Relaxed surfaces of PdSe2O6 (P-3)

Miller indices refer to the conventional cell with roughly a = 5.3 Å, c = 4.8 Å. A slab's termination, or an adsorbate's site, needn't be the most stable one. Unless it was free, the lattice is the bulk crystal's, which may come from another functional.

A (0001) slab with H added as an adsorbate (1 H, 12 O, 2 Pd and 4 Se atoms, net moment 1 μB), relaxed in r2SCAN+rVV10 with the first 9 atoms held:
19
Lattice="5.4776 0 0 -2.7388 4.7437 0 0 0 20.8152" pbc="T T F"
O -0.285 1.69 5.811
O 1.418 3.652 5.811
O -1.132 4.146 5.811
Se 0 3.162 6.703
Pd 0 0 6.873
Se 2.739 1.581 7.032
O 3.864 0.595 7.926
O 1.322 1.1 7.926
O 3.031 3.049 7.926
O 1.332 3.417 10.277
O -1.156 4.156 10.442
O -0.561 1.574 10.484
Se -0.03 3.079 11.203
Pd 2.691 4.638 11.523
Se 2.813 1.521 11.849
O 3.864 0.468 12.689
O 3.116 2.995 12.652
O 1.405 1.038 12.954
H 1.771 0.417 13.607

A (0001) slab with H added as an adsorbate (1 H, 12 O, 2 Pd and 4 Se atoms, net moment 1 μB), relaxed in r2SCAN+rVV10 with the first 9 atoms held:
19
Lattice="5.4776 0 0 -2.7388 4.7437 0 0 0 20.8152" pbc="T T F"
O -0.285 1.69 5.811
O 1.418 3.652 5.811
O -1.132 4.146 5.811
Se 0 3.162 6.703
Pd 0 0 6.873
Se 2.739 1.581 7.032
O 3.864 0.595 7.926
O 1.322 1.1 7.926
O 3.031 3.049 7.926
H 4.088 0.404 9.558
O 4.411 0.283 10.495
O 2.66 2.148 10.62
O -0.267 2.749 10.618
Se 4.094 1.784 11.476
Pd 1.37 3.228 11.74
Se 1.4 0.101 12.027
O 3.054 3.706 12.789
O 0.128 4.376 12.829
O 1.046 1.489 12.939

A (0001) slab (12 O, 2 Pd and 4 Se atoms), relaxed in r2SCAN+rVV10 with the first 9 atoms held:
18
Lattice="5.4776 0 0 -2.7388 4.7437 0 0 0 20.8152" pbc="T T F"
O -0.285 1.69 5.811
O 1.418 3.652 5.811
O -1.132 4.146 5.811
Se 0 3.162 6.703
Pd 0 0 6.873
Se 2.739 1.581 7.032
O 3.864 0.595 7.926
O 1.322 1.1 7.926
O 3.031 3.049 7.926
O -0.325 1.699 10.405
O 1.384 3.65 10.404
O -1.159 4.155 10.406
Se -0.033 3.168 11.298
Pd 5.444 0.005 11.462
Se 2.704 1.587 11.64
O 3.84 0.603 12.528
O 1.285 1.095 12.529
O 2.989 3.061 12.529

A (0001) slab (12 O, 2 Pd and 4 Se atoms), relaxed in HSE06+D4 with the first 9 atoms held:
18
Lattice="5.4776 0 0 -2.7388 4.7437 0 0 0 20.8152" pbc="T T F"
O -0.285 1.69 5.811
O 1.418 3.652 5.811
O -1.132 4.146 5.811
Se 0 3.162 6.703
Pd 0 0 6.873
Se 2.739 1.581 7.032
O 3.864 0.595 7.926
O 1.322 1.1 7.926
O 3.031 3.049 7.926
O -0.273 1.695 10.435
O 1.408 3.66 10.435
O -1.134 4.133 10.435
Se 0 3.162 11.308
Pd 0 0 11.466
Se 2.739 1.581 11.632
O 3.879 0.613 12.505
O 1.33 1.078 12.505
O 3.007 3.053 12.505

A (0001) slab with H added as an adsorbate (1 H, 12 O, 2 Pd and 4 Se atoms, net moment 1 μB), relaxed in HSE06+D4 with the first 9 atoms held:
19
Lattice="5.4776 0 0 -2.7388 4.7437 0 0 0 20.8152" pbc="T T F"
O -0.285 1.69 5.811
O 1.418 3.652 5.811
O -1.132 4.146 5.811
Se 0 3.162 6.703
Pd 0 0 6.873
Se 2.739 1.581 7.032
O 3.864 0.595 7.926
O 1.322 1.1 7.926
O 3.031 3.049 7.926
O 1.323 3.409 10.357
O -1.153 4.164 10.511
O -0.559 1.59 10.563
Se -0.042 3.088 11.266
Pd 2.689 4.64 11.56
Se 2.822 1.524 11.866
O 3.861 0.468 12.698
O 3.128 2.993 12.653
O 1.435 1.066 12.959
H 1.793 0.497 13.656
